Relaxed structures: Fm-3m Ar(110) on Pbcn CaNb2O6(100)

3 cells of Ar(110) on 2 of CaNb2O6(100), with [001] along [001]; the film is strained by +4.5% and +0.6% in the plane and −1.3% along its normal. The learned potential PET-MAD placed the film on the substrate, for up to three pairs of terminations. DFT then relaxed up to 6 Å on each side of the interface, with the rest of the substrate held and the rest of the film rigid, and the same atoms of each slab alone.

The interface (Ar30Ca12Nb24O72), relaxed in r2SCAN+rVV10:
138
Lattice="5.2063 0 0 0 11.4731 0 0 0 56" pbc="T T F"
Ca 3.979 4.185 7.508
Ca 3.979 9.922 7.508
O 3.167 2.338 8.293
O 3.167 8.075 8.293
O 0.584 3.453 8.431
O 0.584 9.189 8.431
O 5.064 0.3 8.498
O 5.064 6.037 8.498
O 2.55 5.35 8.596
O 2.55 11.087 8.596
Nb 3.648 1.117 9.486
Nb 3.648 6.853 9.486
Nb 1.05 4.713 9.598
Nb 1.05 10.45 9.598
O 1.937 0.835 10.68
O 4.553 4.96 10.73
O 1.937 6.572 10.68
O 4.553 10.697 10.73
O 4.552 2.091 10.906
O 4.552 7.827 10.906
O 1.954 3.67 10.953
O 1.954 9.406 10.953
Nb 1.037 1.801 12.096
Nb 3.646 3.944 12.1
Nb 1.037 7.537 12.096
Nb 3.646 9.68 12.1
O 2.544 2.479 13.088
O 5.147 3.258 13.088
O 2.544 8.215 13.088
O 5.147 8.994 13.088
O 0.49 0.541 13.24
O 3.093 5.195 13.24
O 0.49 6.278 13.24
O 3.093 10.932 13.24
Ca 3.905 1.287 14.569
Ca 1.302 4.449 14.569
Ca 3.905 7.024 14.569
Ca 1.302 10.186 14.569
O 2.113 0.541 15.898
O 4.716 5.195 15.898
O 2.113 6.278 15.898
O 4.716 10.932 15.898
O 0.059 2.479 16.05
O 2.663 3.258 16.05
O 0.059 8.215 16.05
O 2.663 8.994 16.05
Nb 1.562 1.794 17.041
Nb 4.165 3.942 17.041
Nb 1.562 7.531 17.041
Nb 4.165 9.679 17.041
O 3.25 2.077 18.205
O 0.647 3.659 18.205
O 3.25 7.814 18.205
O 0.647 9.396 18.205
O 0.647 0.791 18.423
O 3.25 4.945 18.423
O 0.647 6.528 18.423
O 3.25 10.682 18.423
Nb 4.165 1.074 19.587
Nb 1.562 4.662 19.587
Nb 4.165 6.811 19.587
Nb 1.562 10.399 19.587
O 2.663 0.39 20.578
O 0.059 5.347 20.578
O 2.663 6.126 20.578
O 0.059 11.084 20.578
O 4.716 2.327 20.731
O 2.113 3.41 20.731
O 4.716 8.063 20.731
O 2.113 9.146 20.731
Ca 1.302 1.581 22.059
Ca 3.905 4.156 22.059
Ca 1.302 7.317 22.059
Ca 3.905 9.892 22.059
O 3.093 2.327 23.388
O 0.49 3.41 23.388
O 3.093 8.063 23.388
O 0.49 9.146 23.388
O 5.147 0.39 23.54
O 2.544 5.347 23.54
O 5.147 6.126 23.54
O 2.544 11.084 23.54
Nb 3.635 1.065 24.532
Nb 1.039 4.659 24.53
Nb 3.635 6.803 24.532
Nb 1.039 10.395 24.531
O 1.949 0.782 25.729
O 4.567 4.928 25.679
O 1.947 6.516 25.726
O 4.565 10.665 25.678
O 4.545 2.033 25.949
O 1.954 3.643 25.897
O 4.545 7.769 25.947
O 1.957 9.383 25.892
Nb 3.65 3.885 27.029
Nb 3.652 9.619 27.03
Nb 1.026 7.474 27.148
Nb 1.027 1.74 27.15
O 2.453 2.568 28.133
O 5.14 3.244 28.058
O 2.458 8.297 28.113
O 5.147 8.979 28.054
O 3.173 5.164 28.174
O 3.18 10.889 28.186
O 0.548 0.522 28.35
O 0.543 6.265 28.359
Ca 1.38 4.416 29.113
Ca 1.382 10.148 29.125
Ar 2.997 1.047 30.937
Ar 3.122 7.877 31.071
Ar 4.092 4.428 31.191
Ar 0.359 10.233 32.152
Ar 0.54 6.617 33.334
Ar 0.397 2.146 33.425
Ar 2.976 0.041 34.849
Ar 3.031 4.217 35.002
Ar 3.116 7.941 35.283
Ar 0.465 2.156 36.97
Ar 0.465 5.981 36.97
Ar 0.465 9.805 36.97
Ar 3.068 0.244 38.776
Ar 3.068 4.069 38.776
Ar 3.068 7.893 38.776
Ar 0.465 2.156 40.583
Ar 0.465 5.981 40.583
Ar 0.465 9.805 40.583
Ar 3.068 0.244 42.389
Ar 3.068 4.069 42.389
Ar 3.068 7.893 42.389
Ar 0.451 2.141 44.361
Ar 0.451 5.965 44.361
Ar 0.451 9.79 44.361
Ar 3.033 0.224 46.257
Ar 3.033 4.048 46.257
Ar 3.033 7.872 46.257
Ar 0.432 2.147 48.095
Ar 0.432 5.971 48.095
Ar 0.432 9.795 48.095

The strained slab of Fm-3m Ar(110) alone (Ar30), relaxed in r2SCAN+rVV10:
30
Lattice="5.2063 0 0 0 11.4731 0 0 0 30.24" pbc="T T F"
Ar 3.079 0.033 6.73
Ar 3.075 3.864 6.755
Ar 3.102 7.699 6.761
Ar 0.471 1.98 8.618
Ar 0.478 5.763 8.598
Ar 0.461 9.612 8.57
Ar 3.077 0.078 10.48
Ar 3.116 3.884 10.496
Ar 3.133 7.693 10.48
Ar 0.532 2.036 12.385
Ar 0.532 5.861 12.385
Ar 0.532 9.685 12.385
Ar 3.135 0.124 14.191
Ar 3.135 3.948 14.191
Ar 3.135 7.773 14.191
Ar 0.532 2.036 15.997
Ar 0.532 5.861 15.997
Ar 0.532 9.685 15.997
Ar 3.135 0.124 17.804
Ar 3.135 3.948 17.804
Ar 3.135 7.773 17.804
Ar 0.518 2.021 19.776
Ar 0.518 5.845 19.776
Ar 0.518 9.669 19.776
Ar 3.1 0.103 21.671
Ar 3.1 3.928 21.671
Ar 3.1 7.752 21.671
Ar 0.499 2.026 23.51
Ar 0.499 5.851 23.51
Ar 0.499 9.675 23.51
